Relaxed structures from a DFT study of the gas-phase ligand exchange RuF5 + AlCl3 → RuClF4 + AlCl2F

They can include metastable forms and fragments. Learned potentials proposed many of the starting structures.

A free molecule (5 F and 1 Ru atoms, quartet), relaxed in ωB97X-D3(BJ):
6
pbc="F F F"
Ru 0.102 -0.038 -0.066
F 0.093 1.271 -1.338
F -1.326 0.497 0.85
F 1.362 0.911 0.853
F 0.518 -1.499 0.946
F -0.748 -1.141 -1.245

A free molecule (1 Cl, 4 F and 1 Ru atoms, quartet), relaxed in ωB97X-D3(BJ):
6
pbc="F F F"
Ru 0.1 -0.096 -0.12
Cl -1.072 1.02 1.28
F -0.903 -1.626 -0.135
F 1.386 1.166 -0.442
F 1.236 -0.898 1.07
F -0.748 0.433 -1.653

The products' complex (1 Al, 3 Cl, 5 F and 1 Ru atoms, quartet), relaxed in ωB97X-D3(BJ):
10
pbc="F F F"
Ru -0.553 -0.92 -0.508
F 0.709 0.665 -0.918
F -1.911 0.26 -0.819
F -0.241 0.063 1.234
F 0.97 -1.859 -0.141
F -0.608 -1.534 -2.196
Al 0.858 1.399 0.704
Cl -1.847 -2.404 0.355
Cl -0.129 3.215 0.801
Cl 2.752 1.115 1.488

An intermediate (1 Al, 3 Cl, 5 F and 1 Ru atoms, quartet), relaxed in ωB97X-D3(BJ):
10
pbc="F F F"
Ru 0 -0.936 -0.822
F -0.725 -1.961 0.502
F -1.381 -1.302 -1.925
F -1.023 0.628 -0.031
F 0.704 0.247 -2.021
F 1.055 -2.268 -1.389
Al -0.025 1.41 1.223
Cl 1.58 -0.147 0.761
Cl 0.615 3.273 0.596
Cl -0.8 1.056 3.107

The reactants' complex (1 Al, 3 Cl, 5 F and 1 Ru atoms, quartet), relaxed in ωB97X-D3(BJ):
10
pbc="F F F"
Ru 0.706 -1.308 -0.884
F 1.622 -0.276 -2.082
F -0.977 0.072 -0.616
F 1.158 0.028 0.518
F 0.19 -2.432 0.468
F 0.266 -2.522 -2.156
Al -0.35 1.142 0.64
Cl -0.663 0.591 2.753
Cl -2.462 1.77 1.335
Cl 0.51 2.936 0.024

The products' complex (1 Al, 3 Cl, 5 F and 1 Ru atoms, quartet), relaxed in ωB97X-D3(BJ):
10
pbc="F F F"
Ru 0.367 -0.336 -1.118
F -2.228 0.94 1.867
F -1.328 -0.014 -1.726
F 1.994 -0.544 -0.306
F 1.11 0.378 -2.593
F -0.477 -0.874 0.661
Al -0.64 0.566 1.693
Cl 0.331 -2.394 -1.802
Cl 0.225 1.796 0.015
Cl 0.646 0.481 3.311

The reactants' complex (1 Al, 3 Cl, 5 F and 1 Ru atoms, quartet), relaxed in ωB97X-D3(BJ):
10
pbc="F F F"
Ru -1.386 0.145 -0.938
F 0.262 -0.8 -0.783
F -2.269 -0.7 -2.304
F -0.315 1.045 0.627
F -0.784 1.475 -2.03
F -2.254 -0.831 0.339
Al 1.171 0.094 0.696
Cl 1.601 0.565 2.888
Cl 1.151 -1.767 1.866
Cl 2.822 0.774 -0.362

The reactants' complex (1 Al, 3 Cl, 5 F and 1 Ru atoms, quartet), relaxed in ωB97X-V:
10
pbc="F F F"
Ru -1.389 0.157 -0.925
F 0.254 -0.796 -0.788
F -2.294 -0.667 -2.287
F -0.313 1.033 0.624
F -0.782 1.483 -2.015
F -2.247 -0.828 0.35
Al 1.178 0.083 0.684
Cl 1.597 0.545 2.888
Cl 1.175 -1.79 1.845
Cl 2.822 0.78 -0.378
